Relaxed surfaces of Cr4Al (I4/m)

Miller indices refer to the conventional cell with roughly a = 6.5 Å, c = 2.9 Å. A slab's termination, or an adsorbate's site, needn't be the most stable one. Unless it was free, the lattice is the bulk crystal's, which may come from another functional.

A (100) slab (4 Al and 16 Cr atoms), relaxed in r2SCAN:
20
Lattice="2.9899 0 0 0 6.6448 0 0 0 26.8152" pbc="T T F"
Cr 1.495 0.898 7.101
Cr 0 5.49 7.663
Al 1.495 3.364 8.417
Cr 0 1.33 9.15
Cr 1.495 5.949 9.662
Cr 0 4.034 10.484
Cr 1.495 2.045 11.05
Al 0 0 11.725
Cr 1.495 4.61 12.457
Cr 0 2.616 13.04
Cr 1.495 0.706 13.775
Cr 0 5.357 14.359
Al 1.495 3.322 15.09
Cr 0 1.277 15.765
Cr 1.495 5.933 16.331
Cr 0 4.019 17.154
Cr 1.495 1.992 17.666
Al 0 6.603 18.398
Cr 1.495 4.477 19.152
Cr 0 2.425 19.715

A (100) slab with H added as an adsorbate (8 Al, 32 Cr and 1 H atoms, net moment 0.9 μB), relaxed in r2SCAN with the first 28 atoms held:
41
Lattice="5.9798 0 0 0 6.6448 0 0 0 26.8152" pbc="T T F"
Cr 1.495 0.898 5.851
Cr 4.485 0.898 5.851
Cr 0 5.49 6.413
Cr 2.99 5.49 6.413
Al 1.495 3.364 7.167
Al 4.485 3.364 7.167
Cr 0 1.33 7.9
Cr 2.99 1.33 7.9
Cr 1.495 5.949 8.412
Cr 4.485 5.949 8.412
Cr 0 4.034 9.234
Cr 2.99 4.034 9.234
Cr 1.495 2.045 9.8
Cr 4.485 2.045 9.8
Al 0 0 10.475
Al 2.99 0 10.475
Cr 1.495 4.61 11.207
Cr 4.485 4.61 11.207
Cr 0 2.616 11.79
Cr 2.99 2.616 11.79
Cr 1.495 0.706 12.525
Cr 4.485 0.706 12.525
Cr 0 5.357 13.109
Cr 2.99 5.357 13.109
Al 1.495 3.322 13.84
Al 4.485 3.322 13.84
Cr 0 1.277 14.515
Cr 2.99 1.277 14.515
Cr 1.495 5.929 15.1
Cr 4.485 5.943 15.088
Cr 2.996 4.032 15.886
Cr 5.974 4.032 15.886
Cr 1.495 2.02 16.387
Cr 4.485 1.999 16.42
Al 0.009 0.005 17.157
Al 2.981 0.005 17.157
Cr 1.495 4.544 17.855
Cr 4.485 4.513 17.872
Cr 0.039 2.511 18.443
Cr 2.951 2.511 18.443
H 1.495 3.489 19.332

A (100) slab with H added as an adsorbate (8 Al, 32 Cr and 1 H atoms, net moment 0.9 μB), relaxed in r2SCAN with the first 28 atoms held:
41
Lattice="5.9798 0 0 0 6.6448 0 0 0 26.8152" pbc="T T F"
Cr 1.495 0.898 5.851
Cr 4.485 0.898 5.851
Cr 0 5.49 6.413
Cr 2.99 5.49 6.413
Al 1.495 3.364 7.167
Al 4.485 3.364 7.167
Cr 0 1.33 7.9
Cr 2.99 1.33 7.9
Cr 1.495 5.949 8.412
Cr 4.485 5.949 8.412
Cr 0 4.034 9.234
Cr 2.99 4.034 9.234
Cr 1.495 2.045 9.8
Cr 4.485 2.045 9.8
Al 0 0 10.475
Al 2.99 0 10.475
Cr 1.495 4.61 11.207
Cr 4.485 4.61 11.207
Cr 0 2.616 11.79
Cr 2.99 2.616 11.79
Cr 1.495 0.706 12.525
Cr 4.485 0.706 12.525
Cr 0 5.357 13.109
Cr 2.99 5.357 13.109
Al 1.495 3.322 13.84
Al 4.485 3.322 13.84
Cr 0 1.277 14.515
Cr 2.99 1.277 14.515
Cr 1.494 5.936 15.099
Cr 4.486 5.936 15.099
Cr 0 4.024 15.876
Cr 2.99 4.038 15.899
Cr 1.5 2.006 16.412
Cr 4.479 2.006 16.412
Al 0 0.025 17.149
Al 2.99 6.609 17.156
Cr 1.44 4.524 17.896
Cr 4.539 4.524 17.896
Cr 0 2.486 18.434
Cr 2.99 2.467 18.437
H 0 4.253 19.11

A (100) slab with H added as an adsorbate (8 Al, 32 Cr and 1 H atoms, net moment 0.8 μB), relaxed in r2SCAN with the first 28 atoms held:
41
Lattice="5.9798 0 0 0 6.6448 0 0 0 26.8152" pbc="T T F"
Cr 1.495 0.898 5.851
Cr 4.485 0.898 5.851
Cr 0 5.49 6.413
Cr 2.99 5.49 6.413
Al 1.495 3.364 7.167
Al 4.485 3.364 7.167
Cr 0 1.33 7.9
Cr 2.99 1.33 7.9
Cr 1.495 5.949 8.412
Cr 4.485 5.949 8.412
Cr 0 4.034 9.234
Cr 2.99 4.034 9.234
Cr 1.495 2.045 9.8
Cr 4.485 2.045 9.8
Al 0 0 10.475
Al 2.99 0 10.475
Cr 1.495 4.61 11.207
Cr 4.485 4.61 11.207
Cr 0 2.616 11.79
Cr 2.99 2.616 11.79
Cr 1.495 0.706 12.525
Cr 4.485 0.706 12.525
Cr 0 5.357 13.109
Cr 2.99 5.357 13.109
Al 1.495 3.322 13.84
Al 4.485 3.322 13.84
Cr 0 1.277 14.515
Cr 2.99 1.277 14.515
Cr 1.489 5.939 15.1
Cr 4.491 5.939 15.1
Cr 0 4.008 15.866
Cr 2.99 4.024 15.903
Cr 1.495 1.999 16.424
Cr 4.485 1.999 16.424
Al 0 6.618 17.158
Al 2.99 6.611 17.156
Cr 1.438 4.513 17.872
Cr 4.542 4.513 17.871
Cr 0 2.465 18.481
Cr 2.99 2.483 18.464
H 0 5.469 18.653

A (100) slab with N added as an adsorbate (8 Al, 32 Cr and 1 N atoms, net moment 0.4 μB), relaxed in r2SCAN with the first 28 atoms held:
41
Lattice="5.9798 0 0 0 6.6448 0 0 0 26.8152" pbc="T T F"
Cr 1.495 0.898 5.851
Cr 4.485 0.898 5.851
Cr 0 5.49 6.413
Cr 2.99 5.49 6.413
Al 1.495 3.364 7.167
Al 4.485 3.364 7.167
Cr 0 1.33 7.9
Cr 2.99 1.33 7.9
Cr 1.495 5.949 8.412
Cr 4.485 5.949 8.412
Cr 0 4.034 9.234
Cr 2.99 4.034 9.234
Cr 1.495 2.045 9.8
Cr 4.485 2.045 9.8
Al 0 0 10.475
Al 2.99 0 10.475
Cr 1.495 4.61 11.207
Cr 4.485 4.61 11.207
Cr 0 2.616 11.79
Cr 2.99 2.616 11.79
Cr 1.495 0.706 12.525
Cr 4.485 0.706 12.525
Cr 0 5.357 13.109
Cr 2.99 5.357 13.109
Al 1.495 3.322 13.84
Al 4.485 3.322 13.84
Cr 0 1.277 14.515
Cr 2.99 1.277 14.515
Cr 1.495 5.936 15.103
Cr 4.485 5.935 15.083
Cr 2.992 4.022 15.902
Cr 5.978 4.022 15.902
Cr 1.495 2.012 16.386
Cr 4.485 1.996 16.404
Al 3.023 0.003 17.142
Al 5.946 0.003 17.142
Cr 1.495 4.587 17.822
Cr 4.485 4.469 17.859
Cr 0.014 2.474 18.471
Cr 2.976 2.474 18.471
N 1.495 3.277 19.181

A (100) slab (8 Al and 32 Cr atoms), relaxed in r2SCAN with the first 28 atoms held:
40
Lattice="5.9798 0 0 0 6.6448 0 0 0 26.8152" pbc="T T F"
Cr 1.495 0.898 5.851
Cr 4.485 0.898 5.851
Cr 0 5.49 6.413
Cr 2.99 5.49 6.413
Al 1.495 3.364 7.167
Al 4.485 3.364 7.167
Cr 0 1.33 7.9
Cr 2.99 1.33 7.9
Cr 1.495 5.949 8.412
Cr 4.485 5.949 8.412
Cr 0 4.034 9.234
Cr 2.99 4.034 9.234
Cr 1.495 2.045 9.8
Cr 4.485 2.045 9.8
Al 0 0 10.475
Al 2.99 0 10.475
Cr 1.495 4.61 11.207
Cr 4.485 4.61 11.207
Cr 0 2.616 11.79
Cr 2.99 2.616 11.79
Cr 1.495 0.706 12.525
Cr 4.485 0.706 12.525
Cr 0 5.357 13.109
Cr 2.99 5.357 13.109
Al 1.495 3.322 13.84
Al 4.485 3.322 13.84
Cr 0 1.277 14.515
Cr 2.99 1.277 14.515
Cr 1.495 5.936 15.082
Cr 4.485 5.936 15.083
Cr 0 4.023 15.901
Cr 2.989 4.023 15.901
Cr 1.495 1.993 16.415
Cr 4.485 1.995 16.415
Al 2.992 6.606 17.148
Al 5.977 6.606 17.148
Cr 1.495 4.485 17.897
Cr 4.485 4.484 17.896
Cr 0 2.43 18.466
Cr 2.989 2.43 18.466
